Relaxed surfaces of NbC (Fm-3m)

Miller indices refer to the conventional cell with roughly a = 4.5 Å. A slab's termination, or an adsorbate's site, needn't be the most stable one. Unless it was free, the lattice is the bulk crystal's, which may come from another functional.

A (100) slab with F added as an adsorbate (C16FNb16), relaxed in RPBE with the first 16 atoms held:
33
Lattice="6.3693 0 0 0 6.3693 0 0 0 21.5357" pbc="T T F"
C 1.592 1.592 6.105
C 4.777 1.592 6.105
C 1.592 4.777 6.105
C 4.777 4.777 6.105
Nb 0 0 6.286
Nb 3.185 0 6.286
Nb 0 3.185 6.286
Nb 3.185 3.185 6.286
C 0 0 8.343
C 3.185 0 8.343
C 0 3.185 8.343
C 3.185 3.185 8.343
Nb 1.592 1.592 8.459
Nb 4.777 1.592 8.459
Nb 1.592 4.777 8.459
Nb 4.777 4.777 8.459
Nb 0.054 0.054 10.591
Nb 3.13 0.054 10.591
Nb 0.054 3.13 10.591
Nb 3.131 3.131 10.591
C 1.592 1.592 10.718
C 4.777 1.592 10.694
C 1.592 4.777 10.694
C 4.777 4.777 10.678
Nb 4.777 4.777 12.704
Nb 4.777 1.592 12.756
Nb 1.592 4.777 12.756
C 3.194 3.194 12.905
C 6.36 3.194 12.905
C 3.194 6.36 12.905
C 6.36 6.36 12.904
Nb 1.591 1.591 13.042
F 1.593 1.593 14.973
